Relaxed surfaces of IrMg3O6 (R3)

Miller indices refer to the conventional cell with roughly a = 5.1 Å, c = 13.7 Å. A slab's termination, or an adsorbate's site, needn't be the most stable one. Unless it was free, the lattice is the bulk crystal's, which may come from another functional.

A (0001) slab (6 Ir, 18 Mg and 36 O atoms), relaxed in r2SCAN with the first 20 atoms held:
60
Lattice="5.1245 0 0 0.0042 8.8689 0 0 0 27.4682" pbc="T T F"
Mg 2.546 1.49 11.755
Mg 5.111 5.924 11.755
O 4.424 1.499 12.563
O 1.598 3.108 12.567
O 4.177 4.296 12.565
O 1.864 5.933 12.563
O 4.162 7.542 12.567
O 1.617 8.731 12.565
Ir 5.107 0.01 13.562
Ir 2.547 4.445 13.562
Mg 5.108 2.968 13.995
Mg 2.548 7.403 13.995
O 3.594 0.046 14.791
O 0.763 1.303 14.795
O 3.27 3.117 14.788
O 1.034 4.48 14.791
O 3.327 5.738 14.795
O 0.71 7.552 14.788
Mg 2.542 1.488 15.713
Mg 5.106 5.923 15.713
Mg 2.57 7.396 7.623
O 1.642 0.139 7.991
O 4.166 1.337 7.972
O 1.865 2.919 7.961
O 4.211 4.621 7.956
O 1.587 5.817 7.966
O 4.438 7.385 7.972
Mg 5.118 2.968 8.534
Ir 2.574 1.481 8.916
Ir 5.103 5.924 8.95
Mg 2.555 4.47 9.207
Mg 5.123 8.853 9.284
O 0.977 1.609 10.121
O 3.459 2.834 10.086
O 0.703 4.47 10.091
O 3.274 0.168 10.214
O 3.583 5.944 10.192
O 0.775 7.198 10.222
Mg 2.557 7.402 11.114
Mg 5.11 2.962 11.243
Mg 5.103 0.014 16.32
Mg 2.543 4.447 16.323
O 1.813 0.004 17.211
O 4.198 1.605 17.214
O 1.617 2.867 17.211
O 4.378 4.438 17.209
O 1.638 6.039 17.212
O 4.181 7.302 17.21
Ir 5.104 2.971 18.261
Ir 2.544 7.405 18.261
Mg 2.542 1.495 18.497
Mg 5.106 5.929 18.496
O 0.801 1.671 19.408
O 3.569 2.909 19.412
O 0.694 4.334 19.407
O 3.366 6.105 19.406
O 1.009 7.341 19.412
O 3.259 8.768 19.407
Mg 5.102 0.013 19.721
Mg 2.541 4.448 19.725

A (10-17) slab (12 Ir, 36 Mg and 72 O atoms), relaxed in r2SCAN with the first 48 atoms held:
120
Lattice="10.245 0 0 -2.5709 11.3308 0 0 0 25.9084" pbc="T T F"
O -1.853 11.23 11
O 3.27 11.23 11
O -0.941 5.93 11.242
O 4.181 5.93 11.242
Mg -0.016 7.75 11.161
Mg 5.107 7.75 11.161
Mg 2.548 9.363 11.18
Mg 7.671 9.363 11.18
O 3.604 1.137 11.553
O 8.727 1.137 11.553
O 1.861 7.428 11.904
O 6.983 7.428 11.904
Mg -0.012 4.137 12.008
Mg 5.11 4.137 12.008
O 0.779 2.293 12.058
O 5.901 2.293 12.058
Ir 2.549 5.665 12.213
Ir 7.671 5.665 12.213
O -0.963 8.904 12.557
O 4.159 8.904 12.557
O 3.275 3.954 12.798
O 8.398 3.954 12.798
Mg -0.01 0.474 12.96
Mg 5.112 0.474 12.96
Mg 2.554 2.087 12.979
Mg 7.676 2.087 12.979
O 1.616 9.985 13.041
O 6.738 9.985 13.041
O 1.039 5.192 13.352
O 6.161 5.192 13.352
O 1.866 0.153 13.703
O 6.989 0.153 13.703
Mg 2.545 8.193 13.807
Mg 7.667 8.193 13.807
O 3.336 6.348 13.857
O 8.458 6.348 13.857
Ir -0.016 9.721 14.012
Ir 5.106 9.721 14.012
O 4.165 1.629 14.356
O 9.287 1.629 14.356
O 0.71 8.009 14.597
O 5.833 8.009 14.597
O 1.621 2.709 14.84
O 6.744 2.709 14.84
Mg 2.547 4.529 14.759
Mg 7.67 4.529 14.759
Mg -0.012 6.142 14.778
Mg 5.111 6.142 14.778
O -0.992 7.889 7.218
O 4.13 7.889 7.218
O 1.564 8.91 7.553
O 6.686 8.91 7.553
O -0.75 10.494 8.273
O 4.372 10.494 8.273
Mg 2.524 7.145 8.4
Mg 7.647 7.145 8.4
O 3.144 5.312 8.504
O 8.267 5.312 8.504
Ir -0.062 8.759 8.472
Ir 5.061 8.759 8.472
Mg 2.429 10.343 8.588
Mg 7.552 10.343 8.588
O 4.25 0.797 8.974
O 9.372 0.797 8.974
O 0.67 7.088 9.226
O 5.793 7.088 9.226
Mg 2.598 3.704 9.436
Mg 7.72 3.704 9.436
Mg -0.268 5.362 9.424
Mg 4.855 5.362 9.424
O 1.608 1.98 9.488
O 6.731 1.98 9.488
O -1.595 8.434 9.72
O 3.528 8.434 9.72
Mg 2.555 0.161 10.029
Mg 7.677 0.161 10.029
O -0.659 3.412 10.071
O 4.464 3.412 10.071
O 0.911 9.624 10.067
O 6.033 9.624 10.067
Ir 0.002 1.636 10.409
Ir 5.124 1.636 10.409
O 1.592 4.862 10.773
O 6.714 4.862 10.773
O -1.51 9.221 15.167
O 3.612 9.221 15.167
Mg 2.541 0.935 15.539
Mg 7.663 0.935 15.539
O -0.743 4.219 15.586
O 4.38 4.219 15.586
O 0.679 10.399 15.762
O 5.802 10.399 15.762
Ir -0.019 2.407 15.879
Ir 5.104 2.407 15.879
O 1.61 5.671 16.192
O 6.732 5.67 16.192
O 0.737 0.703 16.368
O 5.86 0.703 16.368
Mg 2.502 10.241 16.372
Mg 7.625 10.241 16.372
Mg 0.127 8.52 16.457
Mg 5.249 8.52 16.457
O -0.904 6.881 16.744
O 4.219 6.881 16.744
O 3.551 1.933 16.919
O 8.673 1.933 16.919
O 1.975 8.469 17.322
O 7.097 8.469 17.322
Mg -0.057 5.089 17.419
Mg 5.066 5.089 17.419
O 0.714 3.239 17.486
O 5.837 3.239 17.486
Ir 2.471 6.613 17.585
Ir 7.593 6.613 17.585
Mg 2.57 3.258 17.833
Mg 7.692 3.258 17.833
O 3.285 4.971 18.251
O 8.408 4.971 18.251
O 1.044 6.327 18.673
O 6.166 6.327 18.673

A (10-14) slab (4 Ir, 12 Mg and 24 O atoms, net moment 0.5 μB), relaxed in r2SCAN with the first 18 atoms held:
40
Lattice="5.1245 0 0 0.0082 7.4856 0 0 0 25.084" pbc="T T F"
O 3.339 1.933 10.533
O 1.629 5.665 10.61
Mg 2.56 3.738 10.923
Mg 2.563 7.447 10.97
Mg 5.118 1.515 11.371
Ir 5.123 5.169 11.488
O 0.722 3.369 11.641
O 4.44 6.958 11.613
O 3.611 4.443 12.48
O 1.606 0.74 12.604
O 4.186 1.68 13.332
O 0.779 5.433 13.255
Mg 5.124 7.239 13.645
Mg 5.119 3.462 13.692
Mg 2.558 5.016 14.093
Ir 2.555 1.184 14.21
O 1.872 2.973 14.335
O 3.286 6.87 14.363
O 1.59 1.277 7.278
O 0.674 5.755 7.814
O 4.188 2.252 7.955
Mg 0.088 0.09 8.2
Mg 0.109 3.961 8.33
Ir 2.605 1.676 8.716
Mg 2.393 5.569 8.714
O 3.335 7.328 8.84
O 1.949 3.506 8.879
O 1.089 0.933 9.77
O 4.176 4.754 9.88
O 1.054 0.417 15.223
O 4.126 4.189 15.329
O 3.225 1.419 16.113
O 1.641 5.183 16.19
Mg 2.667 6.877 16.288
Mg 2.474 3.27 16.399
Mg 5.051 1.089 16.638
Ir 5.011 4.683 16.915
O 0.659 2.889 17.084
O 4.519 6.56 17.093
O 3.598 4.13 17.915

A (01-15) slab (10 Ir, 30 Mg and 60 O atoms), relaxed in r2SCAN with the first 40 atoms held:
100
Lattice="9.0763 0 0 2.8788 9.8279 0 0 0 27.0606" pbc="T T F"
O 6.249 2.674 11.495
O 7.688 7.588 11.495
O 1.361 2.972 11.842
O 2.8 7.886 11.842
O 4.431 0.265 12.154
Mg 6.372 0.788 12.178
O 5.87 5.179 12.154
Mg 7.811 5.702 12.178
Mg 3.087 1.751 12.28
Mg 4.526 6.665 12.28
O 8.445 1.145 12.705
O 9.884 6.059 12.705
O 4.135 3.353 12.877
O 5.575 8.267 12.877
O 8.203 3.898 13.332
O 9.642 8.812 13.332
Ir 9.534 2.525 13.474
Mg 6.205 3.5 13.5
Ir 10.973 7.438 13.474
Mg 7.645 8.414 13.5
O 1.912 1.278 13.836
O 3.351 6.192 13.836
O 6.099 1.577 14.183
O 7.539 6.491 14.183
O 1.533 3.784 14.495
Mg 3.474 4.306 14.519
O 2.972 8.698 14.495
Mg 4.913 9.22 14.519
Mg 7.826 0.356 14.622
Mg 9.265 5.27 14.622
O 5.547 4.663 15.046
O 6.986 9.577 15.046
O 8.874 1.958 15.218
O 10.314 6.872 15.218
O 3.865 2.503 15.673
O 5.305 7.417 15.673
Ir 5.196 1.129 15.815
Mg 1.868 2.105 15.841
Ir 6.636 6.043 15.815
Mg 3.307 7.019 15.841
O 8.791 0.882 7.073
O 10.231 5.796 7.073
O 8.171 4.141 8.021
O 9.61 9.054 8.021
Ir 7.948 0.466 8.482
Ir 9.387 5.38 8.482
O 6.585 1.757 8.561
O 8.024 6.671 8.561
O 1.403 4.049 9.226
O 2.843 8.963 9.226
O 5.637 4.375 9.544
O 7.077 9.289 9.544
O 8.842 1.659 9.74
O 10.282 6.573 9.74
Mg 5.164 1.161 9.758
Mg 7.467 3.205 9.781
Mg 6.604 6.075 9.758
Mg 8.907 8.119 9.781
Mg 1.679 2.206 9.951
Mg 3.119 7.12 9.951
O 3.714 2.453 10.33
O 5.153 7.367 10.33
O 6.885 0.002 10.45
O 8.325 4.916 10.45
O 1.972 0.375 10.965
O 3.411 5.288 10.965
Mg 8.998 0.017 11.118
Ir 4.761 3.922 11.125
Mg 10.437 4.931 11.118
Ir 6.201 8.836 11.125
O 8.148 4.797 16.222
O 9.587 9.711 16.222
Mg 8.264 2.882 16.755
Mg 9.704 7.796 16.755
O 1.934 0.409 16.885
O 6.272 2.438 16.885
O 3.373 5.322 16.884
O 7.711 7.351 16.885
Mg 4.903 3.885 17.004
Mg 6.343 8.799 17.004
O 1.206 3.249 17.452
O 2.646 8.162 17.452
O 4.678 0.485 17.726
O 6.117 5.399 17.726
Mg 6.657 0.822 17.989
Mg 8.096 5.736 17.989
O 8.456 1.382 18.272
Mg 3.18 1.537 18.311
O 9.896 6.296 18.271
Mg 4.619 6.451 18.311
Ir 2.232 4.675 18.451
Ir 3.672 9.589 18.451
O 3.66 3.389 18.561
O 5.1 8.304 18.561
Mg 9.689 2.47 19.279
Mg 11.128 7.384 19.279
O 1.806 1.017 19.532
O 3.245 5.931 19.532
O 10.223 4.211 19.877
O 11.663 9.125 19.877
